Relaxed surfaces of HfNi7 (Fm-3m)

Miller indices refer to the conventional cell with roughly a = 7.2 Å. A slab's termination, or an adsorbate's site, needn't be the most stable one. Unless it was free, the lattice is the bulk crystal's, which may come from another functional.

A (111) slab (3 Hf and 21 Ni atoms, net moment 9.4 μB), relaxed in r2SCAN with the first 8 atoms held:
24
Lattice="5.0855 0 0 -2.5427 4.4041 0 0 0 25.3807" pbc="T T F"
Ni 0 1.468 11.652
Ni 2.543 1.468 11.652
Ni -1.271 3.67 11.652
Ni 1.271 3.67 11.652
Ni 1.271 0.734 13.728
Ni 3.814 0.734 13.728
Hf 0 2.936 13.728
Ni 2.543 2.936 13.728
Ni 1.311 0.757 7.524
Ni 3.774 0.757 7.524
Ni 2.543 2.89 7.524
Ni 0 2.936 7.654
Hf 0 0 9.522
Ni 2.543 0.01 9.611
Ni 1.28 2.197 9.611
Ni 3.805 2.197 9.611
Ni 0 0 15.731
Ni 2.543 0.041 15.824
Ni 1.307 2.181 15.824
Ni 3.778 2.181 15.824
Ni 0 1.429 17.72
Ni -1.305 3.689 17.72
Ni 1.305 3.689 17.72
Hf 2.543 1.468 18.133

A (110) slab (5 Hf and 35 Ni atoms, net moment 15.6 μB), relaxed in r2SCAN:
40
Lattice="5.0855 0 0 0 7.1919 0 0 0 27.7137" pbc="T T F"
Ni 1.273 1.907 7.774
Ni 3.813 1.907 7.774
Hf 0 7.006 8.516
Ni 2.543 3.695 8.803
Ni 2.543 0.022 8.914
Ni 0 3.601 8.959
Ni 1.267 5.445 10.037
Ni 3.818 5.445 10.037
Ni 1.234 1.725 10.069
Ni 3.852 1.725 10.069
Ni 0 7.17 11.246
Hf 2.543 3.591 11.278
Ni 0 3.593 11.386
Ni 2.543 7.178 11.373
Ni 1.276 1.786 12.585
Ni 3.809 1.786 12.585
Ni 1.269 5.384 12.594
Ni 3.816 5.384 12.594
Ni 0 3.576 13.857
Ni 2.543 3.585 13.857
Hf 0 7.186 13.857
Ni 2.543 7.178 13.857
Ni 1.276 1.786 15.129
Ni 3.809 1.786 15.129
Ni 1.269 5.384 15.12
Ni 3.816 5.384 15.12
Ni 0 3.593 16.328
Ni 2.543 7.178 16.341
Hf 2.543 3.591 16.436
Ni 0 7.17 16.468
Ni 1.234 1.725 17.645
Ni 3.852 1.725 17.645
Ni 1.267 5.445 17.677
Ni 3.818 5.445 17.677
Ni 2.543 0.022 18.8
Ni 0 3.601 18.755
Ni 2.543 3.695 18.91
Hf 0 7.006 19.197
Ni 1.273 1.907 19.94
Ni 3.813 1.907 19.94

A (100) slab (3 Hf and 21 Ni atoms, net moment 9.2 μB), relaxed in r2SCAN with the first 8 atoms held:
24
Lattice="5.0855 0 0 0 5.0855 0 0 0 23.9899" pbc="T T F"
Ni 1.271 1.271 11.096
Ni 3.814 1.271 11.096
Ni 1.271 3.814 11.096
Ni 3.814 3.814 11.096
Ni 0 0 12.894
Ni 2.543 0 12.894
Ni 0 2.543 12.894
Hf 2.543 2.543 12.894
Ni 1.322 1.322 7.584
Ni 3.764 1.322 7.584
Ni 1.322 3.764 7.584
Ni 3.764 3.764 7.584
Hf 0 0 9.243
Ni 2.543 0 9.291
Ni 0 2.543 9.291
Ni 2.543 2.543 9.314
Ni 1.23 1.23 14.693
Ni 3.855 1.23 14.693
Ni 1.23 3.855 14.693
Ni 3.855 3.855 14.693
Ni 2.543 0 16.29
Ni 0 2.543 16.29
Ni 2.543 2.543 16.284
Hf 0 0 16.683

A (331) slab (7 Hf and 49 Ni atoms, net moment 22.2 μB), relaxed in r2SCAN with the first 24 atoms held:
56
Lattice="5.0855 0 0 2.5427 11.0835 0 0 0 27.3746" pbc="T T F"
Ni 2.543 0.583 11.625
Ni 5.085 0.583 11.625
Ni 3.814 6.125 11.625
Ni 6.357 6.125 11.625
Ni 1.271 2.625 12.45
Ni 3.814 2.625 12.45
Ni 2.543 8.167 12.45
Hf 5.085 8.167 12.45
Ni 2.543 4.667 13.275
Ni 5.085 4.667 13.275
Ni 3.814 10.209 13.275
Ni 6.357 10.209 13.275
Ni 2.543 1.167 14.1
Hf 5.085 1.167 14.1
Ni 3.814 6.708 14.1
Ni 6.357 6.708 14.1
Ni 1.271 3.208 14.925
Ni 3.814 3.208 14.925
Ni 2.543 8.75 14.925
Ni 5.085 8.75 14.925
Hf 2.543 5.25 15.75
Ni 5.085 5.25 15.75
Ni 3.814 10.792 15.75
Ni 6.357 10.792 15.75
Ni 1.265 1.642 7.749
Ni 3.821 1.642 7.749
Ni 2.543 3.597 8.373
Ni 5.085 3.566 8.549
Hf 2.543 10.854 8.959
Ni 3.849 5.633 9.211
Ni 6.322 5.633 9.211
Ni 2.543 0.055 9.262
Ni 1.232 1.973 10.026
Ni 3.853 1.973 10.026
Ni 5.085 7.611 9.968
Ni 2.543 7.581 10.079
Hf 2.543 4.083 10.758
Ni 3.808 9.647 10.767
Ni 6.363 9.647 10.767
Ni 5.085 4.09 10.881
Ni 2.543 1.771 16.488
Ni 5.085 1.785 16.604
Ni 3.816 7.355 16.571
Ni 6.355 7.355 16.571
Ni 2.543 9.377 17.265
Ni 1.233 3.747 17.388
Ni 3.853 3.747 17.388
Hf 5.085 9.244 17.654
Ni 1.31 0.369 18.073
Ni 3.776 0.369 18.073
Ni 5.085 5.82 18.074
Ni 2.543 5.907 18.157
Ni 2.543 2.325 18.879
Hf 5.085 2.217 19.271
Ni 1.275 4.414 19.59
Ni 3.811 4.414 19.59
